Relaxed surfaces of CaLi2Mo6Se8 (P-1)

Miller indices refer to the conventional cell with roughly a = 6.9 Å, b = 6.9 Å, c = 7.0 Å, alpha = 92.5°, beta = 92.5°, gamma = 89.0°. A slab's termination, or an adsorbate's site, needn't be the most stable one. Unless it was free, the lattice is the bulk crystal's, which may come from another functional.

A (001) slab (4 Ca, 8 Li, 24 Mo and 32 Se atoms), relaxed in r2SCAN with the first 26 atoms held:
68
Lattice="6.9453 0 0 -0.5336 14.0517 0 0 0 28.8585" pbc="T T F"
Se 1.473 0.999 11.839
Se 1.206 8.025 11.839
Se 0.416 4.622 12.424
Se 0.149 11.648 12.424
Mo 2.607 3.185 12.716
Mo 2.34 10.21 12.716
Se 4.82 1.923 12.919
Se 4.553 8.949 12.919
Se 3.889 5.343 13.602
Se 3.622 12.369 13.602
Li 2.981 0.3 14.429
Ca 6.454 0.3 14.429
Li 6.321 3.813 14.429
Li 2.715 7.326 14.429
Ca 6.187 7.326 14.429
Li 6.054 10.839 14.429
Se 1.807 2.283 15.256
Se 1.54 9.309 15.256
Se 0.876 5.703 15.939
Se 0.609 12.729 15.939
Mo 3.089 4.442 16.143
Mo 2.822 11.468 16.143
Se 5.28 3.005 16.435
Se 5.013 10.03 16.435
Se 4.224 6.627 17.019
Se 3.957 13.653 17.019
Li 0.139 10.312 7.664
Se 2.475 2.077 8.304
Li 3.169 6.865 8.286
Se 2.201 9.057 8.275
Se 1.143 12.299 8.818
Se 1.314 5.451 9.013
Ca 0.276 0.556 9.258
Mo 3.531 4.179 9.292
Mo 3.33 11.121 9.275
Se 5.753 2.919 9.366
Se 5.511 9.741 9.465
Se 4.718 6.336 10.145
Se 4.36 13.326 10.096
Mo 1.384 3.292 10.378
Mo 1.13 10.216 10.397
Mo 3.666 1.924 10.615
Mo 3.406 8.891 10.654
Mo 2.531 5.477 11.297
Mo 2.257 12.443 11.265
Mo 4.822 4.112 11.536
Mo 4.56 11.121 11.526
Mo 0.875 3.516 17.322
Mo 0.601 10.561 17.342
Mo 3.155 2.139 17.545
Mo 2.918 9.243 17.604
Mo 2.044 5.71 18.244
Mo 1.745 12.771 18.215
Mo 4.31 4.325 18.461
Mo 4.046 11.472 18.485
Se 0.958 1.301 18.689
Se 0.842 8.325 18.78
Se -0.348 11.895 19.424
Se -0.066 4.748 19.505
Ca 5.411 7.186 19.533
Mo 2.159 3.436 19.559
Mo 1.838 10.567 19.596
Se 4.357 2.086 19.847
Se 4.024 9.426 20.016
Se 2.989 12.616 20.538
Li 2.394 0.646 20.595
Se 3.254 5.551 20.598
Li 5.101 3.956 21.207

A (100) slab (4 Ca, 8 Li, 24 Mo and 32 Se atoms), relaxed in r2SCAN with the first 24 atoms held:
68
Lattice="6.9453 0 0 -0.9823 13.8516 0 0 0 29.0585" pbc="T T F"
Se 0.416 5.11 11.914
Se -0.075 12.035 11.914
Se 3.889 6.318 12.584
Se 3.398 13.244 12.584
Se 1.367 1.743 12.842
Mo 2.54 4.016 12.785
Se 0.876 8.668 12.842
Mo 2.049 10.942 12.785
Se 4.715 2.862 13.719
Se 4.224 9.788 13.719
Li 3.206 0.305 14.529
Ca 6.678 0.305 14.529
Li 2.715 7.23 14.529
Ca 6.187 7.23 14.529
Se 1.206 4.673 15.339
Se 0.715 11.599 15.339
Se 4.553 5.792 16.216
Se 4.062 12.718 16.216
Mo 3.381 3.519 16.273
Mo 2.889 10.444 16.273
Se 2.031 1.217 16.475
Se 1.54 8.143 16.475
Se 5.504 2.425 17.144
Se 5.013 9.351 17.144
Li 2.886 6.219 7.772
Ca -0.475 13.522 8.139
Se 1.487 4.251 8.334
Se 0.96 11.133 8.325
Se 4.84 5.461 9.078
Se 4.239 12.36 9.089
Mo 3.635 3.229 9.323
Mo 3.102 10.108 9.33
Se 2.494 0.934 9.423
Se 1.867 7.831 9.418
Se 5.81 2.101 10.045
Se 5.247 9.002 10.134
Li -0.353 6.858 10.267
Mo 2.622 5.323 10.469
Mo 2.094 12.24 10.454
Mo 1.386 3.016 10.62
Mo 0.845 9.93 10.637
Li 6.481 0.145 11.288
Mo 4.828 4.196 11.415
Mo 4.319 11.091 11.404
Mo 3.603 1.883 11.587
Mo 3.084 8.793 11.587
Mo 2.317 5.651 17.471
Mo 1.854 12.593 17.472
Mo 1.092 3.339 17.643
Mo 0.619 10.296 17.655
Li 6.385 7.39 17.771
Mo 4.535 4.519 18.438
Mo 4.093 11.456 18.422
Mo 3.298 2.211 18.589
Mo 2.844 9.146 18.604
Li 6.273 0.677 18.791
Se -0.309 12.384 18.925
Se 0.111 5.434 19.014
Se 3.427 6.6 19.635
Se 3.071 13.556 19.641
Mo 2.286 4.306 19.735
Mo 1.836 11.278 19.729
Se 1.081 2.074 19.98
Se 0.699 9.027 19.969
Se 4.433 3.284 20.725
Se 3.978 10.254 20.733
Ca 5.413 7.864 20.92
Li 3.035 1.316 21.286

A (001) slab (2 Ca, 4 Li, 12 Mo and 16 Se atoms), relaxed in r2SCAN with the first 12 atoms held:
34
Lattice="6.9453 0 0 -0.2668 7.0258 0 0 0 28.1758" pbc="T T F"
Mo 3.156 2.182 11.473
Mo 2.049 5.745 12.121
Mo 4.322 4.398 12.35
Se 0.981 1.299 12.666
Se -0.075 4.922 13.251
Mo 2.116 3.485 13.543
Se 4.329 2.224 13.747
Se 3.398 5.643 14.429
Li 2.49 0.6 15.256
Ca 5.963 0.6 15.256
Li 5.83 4.113 15.256
Se 1.316 2.584 16.083
Se 4.261 5.67 7.685
Li 6.165 4.375 8.338
Li 2.901 0.087 8.694
Ca 6.174 0.588 9.072
Se 1.931 2.352 9.101
Se 0.875 5.699 9.791
Mo 3.15 4.505 10.038
Se 5.313 3.045 10.283
Se 4.209 6.675 11.116
Mo 0.919 3.522 11.213
Se 0.361 5.972 16.72
Mo 2.582 4.756 16.963
Se 4.763 3.336 17.282
Se 3.694 6.934 17.893
Mo 0.358 3.809 18.141
Mo 2.66 2.482 18.415
Mo 1.47 6.044 18.999
Mo 3.806 4.68 19.275
Se 0.497 1.578 19.548
Se 6.372 5.113 20.255
Mo 1.602 3.738 20.374
Se 3.785 2.581 20.747

A (010) slab (4 Ca, 8 Li, 24 Mo and 32 Se atoms), relaxed in r2SCAN with the first 24 atoms held:
68
Lattice="7.0309 0 0 0.6373 13.8717 0 0 0 28.8673" pbc="T T F"
Se 2.158 1.141 12.01
Se 2.477 8.077 12.01
Se 1.206 4.694 12.629
Se 1.524 11.63 12.629
Mo 3.437 3.276 12.741
Mo 3.756 10.212 12.741
Se 5.61 1.877 12.762
Se 5.929 8.813 12.762
Se 4.866 5.341 13.504
Se 5.185 12.277 13.504
Ca 0.264 0.48 14.434
Li 3.779 0.48 14.434
Ca 0.582 7.416 14.434
Li 4.098 7.416 14.434
Se 3.01 2.554 15.363
Se 3.329 9.49 15.363
Mo 4.439 4.619 16.127
Se 2.266 6.018 16.105
Mo 4.758 11.555 16.127
Se 2.585 12.954 16.105
Se 6.671 3.201 16.239
Se 6.99 10.137 16.239
Se 5.719 6.754 16.857
Se 6.037 13.69 16.857
Ca 0.49 0.751 8.136
Se 3.01 2.084 8.335
Li 3.881 6.872 8.267
Se 3.281 9.154 8.329
Se 1.996 5.491 9.058
Se 2.404 12.419 9.067
Se 6.438 2.9 9.34
Mo 4.196 4.169 9.281
Se 6.794 9.733 9.339
Mo 4.589 11.108 9.272
Se 5.854 13.245 9.947
Se 5.502 6.278 10.043
Li 0.758 7.48 10.17
Mo 2.053 3.344 10.476
Mo 2.386 10.288 10.468
Mo 4.3 1.936 10.598
Mo 4.63 8.888 10.593
Li 0.954 13.494 11.137
Mo 3.336 5.493 11.342
Mo 3.704 12.434 11.346
Mo 5.628 4.086 11.484
Mo 5.968 11.014 11.47
Mo 2.249 3.809 17.383
Mo 2.546 10.753 17.398
Mo 4.541 2.402 17.525
Mo 4.81 9.333 17.521
Li 0.529 8.273 17.73
Mo 3.576 5.96 18.27
Mo 3.884 12.879 18.274
Mo 5.823 4.552 18.391
Mo 6.128 11.479 18.399
Li 0.088 0.415 18.697
Se 2.375 1.618 18.824
Se 2.66 8.522 18.92
Se 1.439 4.995 19.528
Se 1.72 12.034 19.529
Mo 3.681 3.727 19.586
Mo 3.925 10.659 19.595
Se 5.881 2.404 19.809
Se 6.11 9.348 19.8
Se 4.867 5.812 20.532
Se 5.233 12.613 20.539
Li 3.996 1.024 20.601
Ca 0.356 7.144 20.731

A (01-1) slab (3 Ca, 6 Li, 18 Mo and 24 Se atoms), relaxed in r2SCAN with the first 24 atoms held:
51
Lattice="7.0309 0 0 0.0551 9.4667 0 0 0 31.0082" pbc="T T F"
Mo 3.083 5.665 11.992
Se 0.942 4.194 12.283
Se 2.747 0.735 12.583
Li 0.187 7.098 12.968
Se 4.603 3.995 13.353
Se 6.407 0.536 13.653
Mo 4.321 8.532 13.944
Se 2.213 6.953 14.335
Mo 4.176 1.585 14.614
Mo 2.005 0.091 14.928
Se 5.665 6.906 15.386
Ca 0.319 4.73 15.504
Li 3.834 4.73 15.504
Se 2.003 2.554 15.622
Mo 5.663 9.369 16.08
Mo 3.492 7.875 16.394
Se 5.455 2.507 16.673
Mo 3.347 0.929 17.064
Se 1.261 8.925 17.356
Se 3.066 5.465 17.655
Li 0.45 2.362 18.04
Se 4.921 8.725 18.425
Se 6.726 5.266 18.725
Mo 4.585 3.795 19.016
Se 2.717 5.474 7.5
Se 6.145 5.217 8.623
Mo 3.995 3.808 8.921
Se 1.884 2.353 9.122
Mo 3.963 6.248 9.566
Mo 1.761 4.865 9.8
Se 5.239 2.03 10.249
Se 1.784 7.389 10.466
Li 3.862 9.273 10.47
Ca 0.478 0.568 10.837
Mo 5.356 4.577 11.014
Mo 3.132 3.128 11.305
Se 5.205 7.229 11.616
Se 2.458 2.272 19.423
Mo 4.535 6.331 19.692
Mo 2.327 4.88 20.012
Ca 0.18 8.928 19.994
Li 3.813 0.273 20.412
Se 5.908 2.086 20.542
Se 2.429 7.457 20.807
Mo 5.924 4.599 21.185
Mo 3.747 3.213 21.452
Se 5.77 7.184 21.88
Mo 3.724 5.641 22.099
Se 1.555 4.174 22.436
Li 0.936 6.52 22.672
Se 5.021 3.987 23.518
